Relaxed structures from a DFT study of the 180° domain wall on (10-10) in wurtzite Al0.833Mg0.083Hf0.083N

They can include metastable forms and reference structures, such as a clean host or a free molecule. Learned potentials proposed many of the starting structures, and made any amorphous part.

The alloy with the wall at one place (Al90Hf9Mg9N108), relaxed in r2SCAN+rVV10:
216
Lattice="10.0038 0 -0.0018 0 9.5113 -0.0012 -0.0052 1.5838 24.7621" pbc="T T T"
N 7.806 8.48 0.848
N 2.769 2.192 0.899
N 7.739 5.464 0.905
Al 9.7 5.452 0.948
N 2.724 5.562 0.885
Al 9.765 8.572 0.924
Al 4.634 2.281 1.002
Al 9.74 2.329 0.968
Al 4.607 5.504 0.955
N 2.679 8.616 0.992
Al 4.589 8.574 0.986
N 7.746 2.384 1.083
Hf 7.203 0.599 1.846
N 0.184 0.695 1.819
Al 2.155 0.715 1.83
N 0.147 3.883 1.836
Mg 2.192 3.89 1.847
Al 7.122 3.996 1.846
N 0.24 7.028 1.847
Al 7.145 6.98 1.8
N 5.178 0.662 1.898
N 5.22 3.891 1.873
Al 2.151 7.005 1.86
N 5.265 7.053 1.864
N 2.696 0.817 3.626
Al 9.708 3.93 3.637
N 7.767 4.019 3.629
N 2.785 6.925 3.616
N 7.726 7.051 3.601
Al 4.541 0.681 3.718
Al 9.773 0.657 3.698
Al 4.58 3.924 3.694
Al 4.632 7.027 3.67
Al 9.658 7.059 3.667
N 7.82 0.571 3.755
N 2.742 3.882 3.827
N 0.167 2.307 4.576
Al 2.128 2.317 4.586
N 5.17 2.302 4.596
Hf 7.22 2.315 4.594
N 0.24 5.471 4.558
Al 2.158 5.469 4.59
N 5.261 5.466 4.607
Al 7.153 5.551 4.553
Al 7.151 8.522 4.641
N 0.144 8.612 4.568
Mg 2.177 8.593 4.612
N 5.219 8.623 4.579
N 7.79 5.571 6.333
N 2.632 2.29 6.446
Al 4.527 2.297 6.406
N 2.717 5.478 6.429
Al 4.593 5.505 6.399
Al 9.729 5.528 6.377
N 7.763 8.51 6.368
Al 4.627 8.618 6.409
Al 9.653 8.588 6.38
N 7.876 2.335 6.468
Al 9.777 2.293 6.455
N 2.78 8.644 6.563
N 5.186 0.742 7.21
N 0.297 7.059 7.209
Al 2.132 3.918 7.34
N 5.14 3.882 7.336
N 5.228 7.035 7.327
Al 2.152 7.069 7.346
Al 7.145 7.08 7.341
Mg 7.259 0.632 7.375
N 0.187 0.685 7.357
Al 2.108 0.669 7.353
N 0.198 3.918 7.352
Hf 7.205 3.962 7.402
N 2.716 3.892 9.146
N 7.629 7.001 9.137
Mg 9.7 7.047 9.149
N 2.685 0.729 9.188
Hf 4.726 0.712 9.173
Al 9.651 0.7 9.226
Al 4.592 3.934 9.21
Al 9.739 3.91 9.236
N 2.738 7.028 9.171
Al 4.648 6.994 9.165
N 7.814 3.926 9.322
N 7.708 0.705 9.362
N 0.235 2.292 10.07
Al 2.124 2.334 10.087
Al 7.209 2.337 10.124
N 5.302 2.431 10.129
Al 2.139 5.471 10.107
N 5.24 5.451 10.097
N 5.275 8.512 10.136
Al 7.193 8.544 10.067
Al 2.134 8.597 10.103
N 0.285 5.394 10.162
Al 7.159 5.512 10.155
N 0.281 8.735 10.156
N 2.782 2.39 11.818
N 7.789 8.45 11.841
Al 4.63 2.333 11.942
Al 9.712 2.367 11.903
N 7.793 2.459 11.868
Al 9.699 5.439 11.935
N 2.763 5.468 11.907
Al 4.624 5.463 11.917
N 2.78 8.527 11.854
Al 4.628 8.589 11.943
Al 9.71 8.569 11.906
N 7.755 5.467 11.972
N 0.299 3.881 12.738
Al 2.19 3.886 12.777
N 5.222 3.898 12.789
Al 7.117 3.906 12.78
N 0.259 7.031 12.829
Al 2.19 7.029 12.781
N 5.222 7.026 12.802
Al 7.123 7.016 12.776
Mg 2.181 10.224 12.77
N 5.265 10.218 12.771
Hf 7.465 10.212 12.822
N 9.858 10.221 12.878
N 2.507 3.863 14.644
N 7.193 3.707 14.651
Mg 0.379 3.83 14.748
Al 5.156 3.825 14.678
N 2.315 7.048 14.693
Al 0.392 7.071 14.721
Al 5.25 7.096 14.688
N 7.202 7.189 14.665
Al 5.291 10.211 14.705
Al 0.317 10.224 14.76
N 2.194 10.23 14.778
N 7.218 10.217 14.841
Hf 7.756 5.429 15.538
N 4.742 2.234 15.598
Al 2.829 2.268 15.59
Al 2.878 5.449 15.554
N 4.844 5.486 15.576
N 9.748 8.612 15.614
Al 2.801 8.664 15.579
N 4.715 8.652 15.578
Al 7.878 8.673 15.604
N 9.692 2.184 15.711
Al 7.844 2.252 15.679
N 9.755 5.574 15.661
N 2.262 5.379 17.32
Al 0.35 2.261 17.446
N 2.244 2.277 17.44
Al 5.313 2.286 17.417
Al 5.255 5.415 17.438
Al 0.41 5.452 17.433
Al 0.386 8.65 17.423
N 2.239 8.701 17.358
Al 5.299 8.678 17.39
N 7.227 8.761 17.367
N 7.229 2.292 17.476
N 7.193 5.297 17.492
N 4.697 3.84 18.205
Al 2.833 3.883 18.251
N 9.766 3.873 18.323
Mg 2.864 7.042 18.348
N 5.031 7.071 18.319
Al 2.829 10.19 18.267
N 4.746 10.217 18.346
Al 7.849 10.258 18.335
Al 7.876 3.788 18.403
N 9.799 7.047 18.373
Hf 7.71 7.061 18.376
N 9.74 10.197 18.365
Al 0.286 3.914 20.147
Mg 5.357 3.887 20.14
N 2.198 3.983 20.082
N 2.211 10.086 20.091
N 7.281 10.184 20.149
N 7.442 3.849 20.224
Al 5.29 7.043 20.209
Al 0.375 7.054 20.223
Al 0.309 10.147 20.156
Al 5.355 10.171 20.157
N 2.211 7.068 20.293
N 7.238 7.054 20.329
Al 7.904 2.237 21.036
N 4.662 5.541 20.987
N 4.759 2.155 21.142
Hf 2.75 2.279 21.06
N 9.864 2.262 21.097
Al 2.843 5.516 21.065
Al 7.896 5.451 21.097
N 9.789 5.472 21.109
Al 2.859 8.584 21.092
N 4.766 8.642 21.096
Al 7.84 8.645 21.131
N 9.731 8.624 21.109
N 7.253 2.11 22.826
Al 5.321 2.166 22.933
N 2.292 5.419 22.942
Al 0.373 5.464 22.937
Mg 5.245 5.53 22.872
N 7.329 5.584 22.855
Al 0.375 8.61 22.908
Al 5.326 8.624 22.946
N 7.242 8.626 22.909
N 2.252 8.657 22.9
Al 0.328 2.283 22.966
N 2.226 2.284 23.05
Al 7.899 10.12 23.739
Al 2.911 3.868 23.839
Hf 7.582 3.885 23.8
N 9.721 3.865 23.817
Al 2.852 7.074 23.802
Al 7.853 7.092 23.783
N 9.789 7.053 23.801
N 9.804 10.194 23.788
N 4.963 3.743 23.896
N 4.745 7.162 23.873
Al 2.805 10.172 23.864
N 4.733 10.18 23.862

The alloy with the wall at one place (Al90Hf9Mg9N108), relaxed in r2SCAN+rVV10:
216
Lattice="10.0038 0 0.0072 0 9.5113 -0.0017 0.0173 1.5823 24.7641" pbc="T T T"
N 7.671 8.488 0.847
N 2.678 2.297 0.946
Al 9.758 2.34 0.94
N 7.787 2.425 0.892
Mg 9.872 8.576 0.93
Al 4.583 2.313 0.965
N 2.805 5.466 1.029
Al 4.665 5.459 0.967
Al 9.714 5.469 1.008
N 2.643 8.617 0.951
Al 4.58 8.603 0.974
N 7.754 5.475 1.091
Al 2.108 0.715 1.838
N 5.17 0.718 1.816
Hf 7.228 0.667 1.771
N 0.265 3.891 1.837
Al 2.172 3.91 1.828
N 5.258 3.859 1.844
Al 7.135 3.911 1.846
N 5.234 7.038 1.847
N 0.201 0.82 1.9
Al 2.171 6.998 1.878
Al 7.132 7.039 1.894
N 0.307 6.914 1.953
N 2.726 0.606 3.593
N 2.748 3.953 3.599
N 7.78 3.985 3.617
N 7.813 0.566 3.732
Al 4.582 0.665 3.667
Al 9.743 0.693 3.708
Al 4.601 3.905 3.65
Al 9.713 3.906 3.664
N 2.75 7.043 3.716
Al 4.646 7.047 3.669
N 7.764 7.042 3.694
Al 9.68 7.022 3.697
N 5.297 8.623 4.424
Al 2.165 5.434 4.522
Al 2.149 8.636 4.538
N 0.007 2.312 4.619
Mg 2.155 2.288 4.594
N 5.175 2.302 4.562
Hf 7.256 2.304 4.638
N 0.249 5.452 4.626
N 5.264 5.456 4.571
Al 7.156 5.5 4.57
Al 7.139 8.55 4.621
N 0.231 8.61 4.601
N 2.794 5.327 6.33
Al 4.709 5.397 6.395
N 7.728 5.43 6.39
Al 9.637 5.418 6.415
Al 9.642 8.642 6.417
N 2.651 8.728 6.354
Mg 4.735 8.676 6.379
N 2.748 2.283 6.55
Al 4.621 2.28 6.464
Al 9.709 2.31 6.478
N 7.716 8.602 6.459
N 7.81 2.331 6.575
N 0.215 0.698 7.318
Al 2.137 0.733 7.342
Al 7.136 0.732 7.339
N 5.335 0.821 7.28
Al 2.166 3.83 7.34
N 5.26 3.867 7.334
N 0.186 7.023 7.337
Hf 2.255 7.031 7.307
Al 7.103 6.984 7.293
N 0.256 3.899 7.363
Al 7.145 3.893 7.377
N 5.199 6.92 7.396
N 7.806 0.84 9.111
N 2.746 3.892 9.149
N 7.777 6.874 9.096
N 2.565 0.669 9.175
Mg 4.636 0.729 9.169
Al 9.729 0.757 9.15
Al 4.641 3.851 9.159
N 7.777 3.887 9.15
Al 9.674 3.881 9.193
Al 4.685 7.008 9.21
Al 9.678 6.959 9.184
N 2.772 7.041 9.292
N 0.209 2.312 10.048
Al 2.156 2.299 10.027
Al 7.155 2.356 10.037
Al 7.089 5.366 9.991
N 5.279 2.409 10.116
N 0.287 5.443 10.088
Al 2.226 5.417 10.11
N 5.189 5.429 10.056
N 5.313 8.512 10.129
N 0.053 8.603 10.08
Al 2.127 8.636 10.077
Hf 7.342 8.635 10.052
N 7.323 2.28 11.93
N 2.246 2.398 11.867
N 7.208 5.299 11.864
Al 5.245 5.384 11.942
N 2.241 8.524 11.899
Al 0.379 2.315 11.951
Al 5.352 2.293 11.963
Al 0.436 5.409 11.986
N 2.341 5.441 11.997
Al 0.383 8.632 11.995
Al 5.279 8.648 12.004
N 7.29 8.712 12.102
Al 7.878 3.805 12.817
Al 2.863 7.051 12.838
Mg 2.823 10.238 12.834
N 4.872 10.227 12.842
Al 2.859 3.822 12.86
N 4.769 3.845 12.88
N 9.757 3.883 12.854
Hf 7.814 6.926 12.861
N 4.827 7.017 12.853
N 9.845 7.01 12.884
N 9.804 10.219 12.883
Al 7.905 10.32 12.867
N 2.224 3.743 14.611
N 7.302 3.877 14.623
N 2.318 7.154 14.631
Al 5.31 10.275 14.644
N 7.251 10.352 14.648
Al 0.378 3.855 14.672
Al 5.367 3.875 14.68
Al 0.473 7.024 14.718
Al 5.241 6.979 14.719
Al 0.438 10.249 14.703
N 7.193 6.903 14.771
N 2.279 10.22 14.82
Al 2.852 2.295 15.594
N 4.774 2.303 15.594
N 9.763 2.276 15.594
Al 7.876 2.372 15.566
Mg 2.825 5.409 15.605
N 4.862 5.411 15.585
N 9.805 5.468 15.582
Hf 7.798 8.645 15.61
N 9.844 8.624 15.626
Al 2.88 8.658 15.586
N 4.847 8.652 15.564
Al 7.882 5.353 15.661
N 7.212 2.385 17.346
Al 0.421 2.344 17.389
N 2.319 2.311 17.436
Al 5.298 2.338 17.406
Al 0.394 5.442 17.441
Al 5.375 5.411 17.369
N 7.248 5.372 17.392
N 2.376 8.643 17.439
Al 5.241 8.649 17.416
Al 0.483 8.609 17.459
N 7.147 8.65 17.495
N 2.254 5.426 17.551
N 9.725 3.86 18.199
N 4.74 7.025 18.219
Al 7.872 3.911 18.322
Al 2.796 7.003 18.329
N 9.892 10.222 18.333
Al 2.865 10.254 18.349
Al 2.873 3.886 18.382
N 4.794 3.88 18.359
Mg 7.918 6.969 18.407
N 9.957 7.063 18.353
N 4.811 10.245 18.376
Hf 7.841 10.292 18.406
Mg 0.35 3.872 20.146
N 2.399 3.836 20.175
Al 5.352 3.821 20.184
N 7.289 3.85 20.158
Al 0.418 7.043 20.179
Hf 5.238 7.043 20.212
N 2.401 7.05 20.214
Al 0.41 10.237 20.218
N 2.305 10.244 20.159
Al 5.305 10.275 20.243
N 7.211 10.239 20.325
N 7.258 7.054 20.355
N 9.809 8.63 21.046
N 9.728 2.195 21.126
Al 2.874 2.311 21.105
N 4.793 2.296 21.146
Al 2.813 5.374 21.111
Al 7.915 5.42 21.075
N 9.767 5.577 21.141
Al 2.804 8.691 21.116
Al 7.917 8.651 21.113
Al 7.876 2.318 21.168
N 4.748 5.332 21.178
N 4.714 8.758 21.183
N 7.25 5.286 22.845
N 7.244 8.784 22.85
Al 0.382 2.268 22.88
N 2.278 2.285 22.914
N 2.245 5.352 22.872
Al 0.384 5.454 22.901
Al 0.378 8.654 22.89
N 2.237 8.732 22.861
Al 5.349 2.287 22.981
N 7.255 2.299 22.977
Al 5.347 5.362 22.968
Al 5.341 8.719 22.979
N 9.794 10.216 23.685
Al 7.931 3.839 23.772
Al 2.811 3.856 23.798
N 9.823 3.86 23.795
Mg 2.797 7.045 23.791
Hf 7.645 7.043 23.827
N 9.783 7.055 23.836
Al 2.799 10.223 23.802
Al 7.944 10.246 23.763
N 4.756 3.847 23.854
N 5.14 7.038 23.852
N 4.741 10.237 23.856

The alloy with the wall at one place (Al90Hf9Mg9N108), relaxed in r2SCAN+rVV10:
216
Lattice="10.0038 0 0 0 9.5113 0 0.0352 1.5778 24.7644" pbc="T T T"
N 7.676 8.488 0.848
N 2.681 2.296 0.943
Al 9.762 2.339 0.937
N 7.791 2.423 0.893
Mg 9.876 8.575 0.926
Al 4.587 2.314 0.958
N 2.808 5.467 1.028
Al 4.668 5.458 0.96
Al 9.718 5.469 1.007
N 2.648 8.617 0.951
Al 4.585 8.604 0.969
N 7.758 5.473 1.092
Al 2.113 0.716 1.837
N 5.175 0.719 1.807
Hf 7.233 0.667 1.773
N 0.267 3.89 1.845
Al 2.174 3.909 1.825
N 5.263 3.86 1.833
Al 7.141 3.909 1.848
N 5.239 7.036 1.838
N 0.206 0.82 1.907
Al 2.176 6.999 1.878
Al 7.138 7.038 1.892
N 0.313 6.914 1.958
N 2.734 0.607 3.592
Al 4.606 3.905 3.635
N 2.752 3.953 3.593
N 7.787 3.978 3.622
N 7.823 0.569 3.734
Al 4.591 0.669 3.657
Al 9.752 0.692 3.711
Al 9.72 3.902 3.671
N 2.758 7.042 3.719
Al 4.655 7.045 3.658
N 7.775 7.039 3.691
Al 9.69 7.022 3.698
N 5.318 8.621 4.398
N 5.183 2.309 4.542
Al 2.16 5.431 4.516
Al 2.15 8.638 4.535
N 0.014 2.306 4.637
Mg 2.157 2.29 4.593
Hf 7.264 2.3 4.647
N 0.249 5.452 4.636
N 5.278 5.453 4.556
Al 7.171 5.498 4.566
Al 7.159 8.548 4.613
N 0.237 8.61 4.617
N 2.796 5.3 6.312
N 2.671 8.748 6.342
Mg 4.729 8.69 6.329
Al 4.62 2.299 6.444
Al 4.698 5.365 6.365
N 7.742 5.447 6.4
Al 9.662 5.445 6.439
Al 9.715 2.294 6.5
N 7.734 8.589 6.461
Al 9.68 8.625 6.45
N 2.763 2.295 6.552
N 7.829 2.316 6.59
N 5.323 0.822 7.193
Al 2.196 0.739 7.324
Al 7.131 0.717 7.312
Al 2.171 3.834 7.32
N 0.239 3.895 7.344
N 5.272 3.867 7.299
Al 7.172 3.893 7.349
N 5.088 6.922 7.349
Hf 2.405 7.032 7.308
Al 7.056 6.989 7.25
N 0.251 0.693 7.35
N 0.264 7.023 7.354
N 7.217 6.893 9.131
Al 0.388 0.723 9.237
N 2.329 0.681 9.247
Mg 5.157 0.748 9.173
N 7.364 0.802 9.153
Al 0.359 3.875 9.236
N 2.26 3.912 9.216
Al 5.32 3.855 9.223
N 7.27 3.861 9.209
Al 5.262 6.956 9.23
Al 0.381 7.012 9.265
N 2.298 7.02 9.357
Al 7.862 5.375 10.04
Al 2.856 2.334 10.12
Al 7.876 2.325 10.073
N 9.775 2.296 10.105
N 4.739 5.414 10.126
N 9.762 5.458 10.139
Hf 7.759 8.631 10.05
N 9.825 8.616 10.127
N 4.717 2.415 10.185
Al 2.86 5.406 10.175
N 4.818 8.499 10.175
Al 2.907 8.624 10.174
N 7.208 5.321 11.829
Al 0.374 2.315 11.928
Al 5.347 2.296 11.927
N 7.291 2.295 11.887
N 2.21 2.401 11.857
Al 5.279 5.386 11.929
N 2.29 8.537 11.911
Al 0.418 5.414 11.951
N 2.302 5.444 11.985
Al 0.45 8.642 11.965
Al 5.26 8.652 11.984
N 7.223 8.721 12.035
Al 7.857 3.816 12.818
N 9.743 3.885 12.839
Hf 7.797 6.958 12.849
N 4.876 10.24 12.845
Al 7.87 10.319 12.846
Al 2.844 3.826 12.866
N 4.771 3.852 12.879
Al 2.868 7.043 12.86
N 4.84 7.008 12.867
N 9.838 7.032 12.859
N 9.791 10.212 12.857
Mg 2.823 10.259 12.868
N 2.216 3.744 14.615
N 7.291 3.88 14.619
N 2.308 7.153 14.639
Al 5.306 10.279 14.641
N 7.249 10.351 14.635
Al 0.368 3.858 14.662
Al 5.355 3.877 14.677
Al 0.461 7.028 14.706
Al 5.241 6.979 14.722
Al 0.422 10.249 14.692
N 7.195 6.91 14.764
N 2.263 10.223 14.831
Al 2.844 2.296 15.6
N 4.767 2.304 15.596
N 9.755 2.279 15.581
Al 7.87 2.373 15.559
Mg 2.82 5.41 15.61
N 4.858 5.413 15.59
N 9.799 5.471 15.569
Hf 7.793 8.649 15.613
N 9.837 8.626 15.618
Al 2.874 8.659 15.589
N 4.842 8.655 15.566
Al 7.878 5.356 15.655
N 7.208 2.386 17.34
Al 0.415 2.346 17.385
N 2.314 2.314 17.439
Al 5.294 2.339 17.405
Al 0.389 5.445 17.437
Al 5.372 5.413 17.371
N 7.245 5.375 17.388
N 2.372 8.644 17.442
Al 5.236 8.652 17.417
Al 0.479 8.611 17.457
N 7.143 8.653 17.497
N 2.25 5.427 17.553
N 9.722 3.862 18.189
N 4.737 7.026 18.22
Al 7.869 3.913 18.318
Al 2.793 7.005 18.33
N 9.953 7.065 18.344
N 9.888 10.224 18.324
Al 2.869 3.888 18.384
N 4.792 3.881 18.36
Mg 7.915 6.971 18.406
N 4.808 10.248 18.377
Al 2.861 10.256 18.351
Hf 7.838 10.295 18.406
Mg 0.348 3.873 20.143
N 2.397 3.837 20.176
Al 5.351 3.822 20.183
N 7.288 3.851 20.156
Al 0.417 7.043 20.179
Hf 5.238 7.044 20.212
N 2.399 7.051 20.214
Al 0.408 10.239 20.218
N 2.303 10.245 20.16
Al 5.304 10.276 20.242
N 7.21 10.24 20.325
N 7.258 7.055 20.355
N 9.808 8.631 21.039
N 9.728 2.196 21.118
Al 2.873 2.312 21.105
N 4.792 2.297 21.145
Al 2.812 5.375 21.111
Al 7.915 5.421 21.074
N 9.766 5.578 21.134
Al 2.804 8.692 21.116
Al 7.917 8.652 21.113
Al 7.876 2.32 21.168
N 4.747 5.333 21.176
N 4.714 8.759 21.182
N 7.253 5.286 22.846
Al 0.383 2.268 22.88
N 2.279 2.285 22.913
N 2.245 5.352 22.871
Al 0.385 5.455 22.902
Al 0.379 8.655 22.891
N 2.238 8.732 22.86
N 7.246 8.784 22.851
Al 5.351 2.288 22.979
N 7.256 2.3 22.977
Al 5.349 5.363 22.965
Al 5.343 8.719 22.977
N 9.796 10.217 23.679
N 4.756 3.848 23.849
Al 7.933 3.839 23.773
Al 2.812 3.856 23.796
N 9.825 3.86 23.79
Mg 2.797 7.046 23.79
N 5.14 7.038 23.847
Hf 7.65 7.042 23.828
N 9.786 7.055 23.831
Al 2.8 10.223 23.802
Al 7.946 10.246 23.763
N 4.742 10.238 23.852

The alloy with the wall at one place (Al90Hf9Mg9N108), relaxed in r2SCAN+rVV10:
216
Lattice="10.0038 0 0 0 9.5113 0 0.0352 1.5778 24.7644" pbc="T T T"
N 7.683 8.488 0.85
Al 9.77 2.341 0.935
N 7.799 2.425 0.894
Mg 9.884 8.576 0.926
N 2.692 2.297 0.951
Al 4.596 2.314 0.968
N 2.818 5.467 1.034
Al 4.677 5.459 0.971
Al 9.727 5.47 1.004
N 2.657 8.618 0.955
Al 4.593 8.604 0.977
N 7.766 5.476 1.094
Al 2.122 0.715 1.842
N 5.184 0.718 1.82
Hf 7.241 0.667 1.774
N 0.279 3.892 1.84
Al 2.186 3.91 1.832
N 5.271 3.859 1.848
Al 7.148 3.912 1.849
N 0.215 0.821 1.902
Al 2.184 6.999 1.883
N 5.248 7.038 1.851
Al 7.146 7.04 1.897
N 0.321 6.914 1.956
N 2.741 0.606 3.598
N 2.763 3.953 3.603
N 7.796 3.986 3.62
N 7.829 0.566 3.733
Al 4.597 0.665 3.672
Al 9.759 0.693 3.702
Al 4.615 3.906 3.654
Al 9.728 3.906 3.659
N 2.765 7.043 3.722
Al 4.661 7.048 3.673
N 7.779 7.042 3.697
Al 9.695 7.023 3.693
N 5.312 8.623 4.43
Al 2.181 5.434 4.527
Al 2.166 8.637 4.545
N 0.025 2.312 4.62
Mg 2.173 2.289 4.601
N 5.19 2.303 4.568
Hf 7.271 2.304 4.639
N 0.264 5.452 4.63
N 5.28 5.457 4.576
Al 7.172 5.501 4.574
N 0.247 8.611 4.603
Al 7.154 8.55 4.623
N 2.811 5.326 6.333
Al 4.724 5.397 6.399
N 7.745 5.431 6.396
Al 9.653 5.417 6.411
Al 9.658 8.644 6.41
N 2.67 8.731 6.362
Mg 4.752 8.674 6.386
Al 4.64 2.28 6.469
Al 9.727 2.309 6.469
N 7.732 8.602 6.459
N 2.769 2.282 6.558
N 7.828 2.333 6.575
N 0.231 0.7 7.322
Al 7.165 0.733 7.342
N 5.361 0.82 7.282
N 5.277 3.87 7.343
N 0.199 7.026 7.336
Hf 2.269 7.03 7.312
Al 7.123 6.985 7.3
Al 2.153 0.734 7.354
Al 2.192 3.83 7.351
N 0.278 3.894 7.362
Al 7.162 3.893 7.381
N 5.217 6.915 7.409
N 7.838 0.832 9.117
N 7.793 3.881 9.145
N 7.792 6.899 9.105
N 2.562 0.674 9.191
Mg 4.636 0.74 9.151
Al 9.777 0.752 9.154
N 2.762 3.902 9.16
Al 4.672 3.86 9.171
Al 9.697 3.87 9.172
Al 4.693 6.985 9.218
Al 9.698 6.981 9.172
N 2.772 7.027 9.293
Al 7.14 5.365 10.028
Hf 7.282 8.647 10.048
N 0.25 2.317 10.097
Al 2.168 2.303 10.072
N 5.32 2.403 10.13
Al 7.171 2.353 10.059
N 0.291 5.444 10.08
Al 2.193 5.415 10.134
N 5.251 5.43 10.125
N 0.145 8.601 10.094
Al 2.129 8.636 10.119
N 5.285 8.511 10.153
N 2.808 2.416 11.804
N 7.819 5.3 11.794
Al 4.655 2.345 11.867
N 7.773 2.285 11.87
Al 9.689 2.269 11.933
Al 4.626 5.405 11.934
Al 9.733 5.389 11.887
N 2.746 8.514 11.855
Al 4.601 8.604 11.914
N 2.734 5.446 11.951
Al 9.772 8.687 11.982
N 7.83 8.753 12.025
Al 7.122 0.816 12.782
Al 2.172 3.831 12.796
Al 7.189 3.807 12.769
N 0.228 3.857 12.791
N 5.278 3.876 12.816
N 0.123 7.015 12.817
Al 2.172 7.039 12.794
N 5.228 7.016 12.825
Hf 7.294 6.96 12.812
N 5.191 10.216 12.761
Mg 2.319 10.252 12.809
N 0.196 10.238 12.858
N 2.234 3.746 14.647
N 7.324 3.891 14.648
N 2.281 7.154 14.644
N 7.185 10.369 14.65
Al 0.367 3.853 14.702
Al 5.364 3.887 14.708
Al 0.415 7.024 14.733
Al 5.224 6.993 14.748
Al 0.462 10.257 14.71
Al 5.23 10.276 14.669
N 7.237 6.923 14.809
N 2.329 10.229 14.853
Al 7.882 2.37 15.544
Al 2.859 2.311 15.611
N 4.766 2.321 15.6
N 9.762 2.268 15.595
Mg 2.816 5.42 15.596
N 4.852 5.424 15.588
N 9.801 5.464 15.591
Al 2.863 8.645 15.592
N 4.817 8.647 15.565
N 9.856 8.643 15.629
Hf 7.819 8.684 15.588
Al 7.9 5.36 15.666
N 7.219 2.384 17.339
Al 0.422 2.344 17.399
N 2.319 2.314 17.449
Al 5.309 2.341 17.411
Al 5.378 5.415 17.376
N 7.246 5.371 17.394
N 2.375 8.64 17.45
Al 5.248 8.652 17.416
Al 0.4 5.444 17.451
Al 0.485 8.611 17.468
N 7.153 8.658 17.474
N 2.26 5.429 17.553
N 9.729 3.861 18.198
N 4.746 7.029 18.22
Al 7.875 3.911 18.32
Al 2.8 7.004 18.334
N 9.894 10.223 18.334
Al 2.875 3.889 18.387
N 4.798 3.882 18.362
Mg 7.917 6.975 18.396
N 9.957 7.064 18.35
N 4.817 10.247 18.374
Al 2.868 10.254 18.352
Hf 7.844 10.292 18.403
N 2.405 3.838 20.181
Al 5.359 3.822 20.186
Mg 0.356 3.873 20.15
N 7.295 3.85 20.159
Al 0.423 7.043 20.183
Hf 5.246 7.044 20.214
N 2.407 7.051 20.219
Al 0.416 10.238 20.223
N 2.312 10.245 20.164
Al 5.311 10.276 20.244
N 7.216 10.239 20.325
N 7.266 7.057 20.352
N 9.816 8.631 21.043
N 9.736 2.196 21.123
Al 2.881 2.312 21.109
N 4.8 2.297 21.149
Al 2.821 5.376 21.116
Al 7.922 5.422 21.074
N 9.774 5.578 21.138
Al 2.812 8.691 21.12
Al 7.925 8.652 21.113
Al 7.883 2.319 21.169
N 4.756 5.334 21.181
N 4.722 8.759 21.186
N 7.26 5.288 22.847
Al 0.392 2.269 22.883
N 2.288 2.286 22.919
N 2.255 5.353 22.877
Al 0.394 5.455 22.905
Al 0.388 8.655 22.894
N 2.247 8.733 22.865
N 7.253 8.784 22.852
Al 5.359 2.288 22.983
N 7.264 2.3 22.979
Al 5.357 5.364 22.97
Al 5.351 8.72 22.982
N 9.804 10.216 23.681
Al 7.941 3.84 23.773
Al 2.822 3.857 23.802
N 9.833 3.861 23.791
Mg 2.807 7.047 23.796
Hf 7.658 7.044 23.829
N 9.794 7.056 23.832
Al 2.81 10.224 23.806
Al 7.954 10.246 23.765
N 4.767 3.848 23.856
N 5.149 7.039 23.855
N 4.752 10.238 23.859
